Relaxed structures from a DFT study of interstitial N in BN (F-43m)

They can include metastable forms, forms that only their symmetry keeps from distorting, and reference structures, such as a clean host or a free molecule. Many lattices were held, and may come from another functional. Learned potentials proposed many of the starting structures, and made any amorphous part.

A supercell with the defect (108 B and 109 N atoms, charge -1), relaxed in r2SCAN:
217
Lattice="0 10.8294 0 -10.8294 0 0 0 0 10.8294" pbc="T T T"
B -3.614 0 0
B -1.801 1.805 0
B -9.049 2.024 0.025
B -3.608 3.612 0.001
B -7.202 3.661 0.018
B -0.038 3.661 -0.001
B -9.03 5.424 0.006
B -5.4 5.427 0.005
B -1.817 5.422 0.001
B -7.214 7.21 0.006
B -3.598 7.212 0.001
B -0.015 7.207 0.005
B -9.042 8.973 0.018
B -5.376 8.974 -0.001
B -1.807 9.022 0.001
B -7.195 10.611 0.025
N -9.895 0.92 0.87
N -6.349 0.885 0.87
N -2.707 0.902 0.901
N -4.515 2.708 0.903
N -0.909 2.716 0.905
N -9.942 4.542 0.917
N -6.303 4.542 0.917
N -2.709 4.511 0.908
N -8.122 6.317 0.913
N -4.5 6.317 0.91
N -0.915 6.317 0.91
N -9.941 8.093 0.917
N -6.302 8.092 0.918
N -2.706 8.123 0.908
N -4.506 9.918 0.905
N -0.9 9.927 0.903
N -8.129 2.822 0.978
N -8.115 9.813 0.978
B -5.428 -0.001 1.792
B -1.801 0.001 1.802
B -10.816 1.806 1.792
B -7.239 1.814 1.785
B -3.614 1.804 1.802
B -5.413 3.612 1.807
B -1.807 3.608 1.808
B -9.024 3.661 1.843
B -7.214 5.427 1.82
B -3.607 5.412 1.809
B -0.008 5.422 1.813
B -9.03 7.207 1.82
B -5.407 7.212 1.813
B -1.808 7.222 1.809
B -7.22 8.974 1.843
B -3.608 9.027 1.808
B -0.002 9.023 1.807
B -9.005 10.821 1.785
N -8.122 0.902 2.701
N -4.517 0.901 2.702
N -0.897 0.904 2.702
N -9.929 2.716 2.714
N -6.317 2.708 2.704
N -2.709 2.705 2.709
N -8.123 4.542 2.737
N -4.508 4.511 2.711
N -0.908 4.512 2.712
N -9.935 6.317 2.72
N -6.309 6.317 2.72
N -2.707 6.317 2.711
N -8.122 8.093 2.737
N -4.507 8.122 2.712
N -0.907 8.123 2.712
N -9.928 9.927 2.704
N -6.315 9.918 2.714
N -2.706 9.929 2.709
B -10.826 0.001 3.606
B -7.219 0 3.606
B -3.612 0.001 3.608
B -9.024 1.805 3.606
B -5.418 1.804 3.606
B -1.803 1.804 3.608
B -7.219 3.612 3.612
B -3.609 3.607 3.61
B -0.003 3.608 3.612
B -9.025 5.422 3.622
B -5.41 5.412 3.612
B -1.806 5.414 3.611
B -7.219 7.212 3.622
B -3.608 7.221 3.611
B -0.004 7.222 3.612
B -9.025 9.022 3.612
B -5.411 9.027 3.612
B -1.806 9.028 3.61
N -9.926 0.902 4.512
N -6.318 0.902 4.512
N -2.707 0.902 4.512
N -8.122 2.707 4.512
N -4.511 2.705 4.511
N -0.904 2.705 4.514
N -9.932 4.511 4.514
N -6.312 4.511 4.511
N -2.707 4.51 4.512
N -8.122 6.317 4.512
N -4.508 6.317 4.512
N -0.907 6.317 4.512
N -9.932 8.123 4.511
N -6.312 8.123 4.514
N -2.707 8.124 4.512
N -8.122 9.927 4.512
N -4.511 9.929 4.514
N -0.904 9.929 4.511
B -9.024 0 5.419
B -5.418 0.001 5.419
B -1.803 0.001 5.417
B -10.826 1.804 5.419
B -7.22 1.805 5.419
B -3.612 1.804 5.417
B -9.025 3.612 5.412
B -5.411 3.608 5.412
B -1.806 3.607 5.414
B -7.219 5.422 5.402
B -3.608 5.414 5.413
B -0.004 5.412 5.412
B -9.025 7.212 5.402
B -5.41 7.222 5.412
B -1.806 7.221 5.413
B -7.218 9.022 5.412
B -3.609 9.028 5.414
B -0.003 9.027 5.413
N -8.122 0.902 6.324
N -4.517 0.904 6.322
N -0.897 0.901 6.322
N -9.928 2.708 6.32
N -6.315 2.716 6.311
N -2.706 2.705 6.316
N -8.122 4.542 6.288
N -4.507 4.512 6.312
N -0.907 4.511 6.313
N -9.935 6.318 6.305
N -6.309 6.317 6.305
N -2.707 6.317 6.313
N -8.122 8.093 6.288
N -4.508 8.123 6.313
N -0.908 8.122 6.312
N -9.929 9.918 6.311
N -6.317 9.927 6.32
N -2.709 9.929 6.316
B -10.816 -0.001 7.233
B -3.614 0.001 7.223
B -9.005 1.814 7.239
B -5.428 1.806 7.233
B -1.801 1.804 7.223
B -3.608 3.608 7.216
B -0.002 3.612 7.218
B -7.22 3.66 7.181
B -9.03 5.427 7.205
B -5.407 5.422 7.211
B -1.808 5.412 7.215
B -7.214 7.207 7.205
B -3.607 7.222 7.215
B -0.008 7.212 7.211
B -9.024 8.974 7.181
B -5.413 9.023 7.218
B -1.807 9.027 7.216
B -7.239 10.821 7.239
N -8.115 2.822 8.046
N -8.129 9.812 8.047
N -2.707 0.902 8.123
N -4.506 2.716 8.12
N -0.9 2.708 8.122
N -9.942 4.542 8.108
N -6.302 4.542 8.107
N -2.706 4.511 8.117
N -8.122 6.317 8.112
N -4.5 6.317 8.114
N -0.915 6.318 8.114
N -9.942 8.092 8.107
N -6.303 8.093 8.108
N -2.709 8.123 8.117
N -4.515 9.927 8.122
N -0.909 9.918 8.12
N -9.895 0.885 8.154
N -6.349 0.92 8.154
B -1.801 0 9.024
B -10.81 1.814 9.044
B -3.614 1.805 9.024
B -7.196 2.024 9
B -1.807 3.612 9.023
B -9.043 3.662 9.006
B -5.376 3.66 9.025
B -7.214 5.424 9.019
B -3.598 5.422 9.024
B -0.015 5.427 9.019
B -9.03 7.21 9.019
B -5.4 7.207 9.019
B -1.817 7.212 9.024
B -7.201 8.973 9.007
B -3.608 9.022 9.023
B -0.038 8.974 9.025
B -9.048 10.611 9.001
B -5.434 10.821 9.044
N -8.121 0.246 9.926
N -4.519 0.902 9.927
N -0.896 0.903 9.927
N -8.123 1.559 9.927
N -2.707 2.707 9.927
N -10.003 2.822 9.934
N -6.242 2.822 9.92
N -8.122 4.538 9.927
N -4.483 4.542 9.927
N -0.932 4.542 9.927
N -9.937 6.317 9.927
N -6.307 6.317 9.927
N -2.707 6.317 9.927
N -8.122 8.096 9.927
N -4.483 8.093 9.927
N -0.932 8.093 9.927
N -10.003 9.813 9.92
N -6.242 9.812 9.934
N -2.707 9.927 9.927
B -5.434 1.814 10.81
B -10.81 10.821 10.81
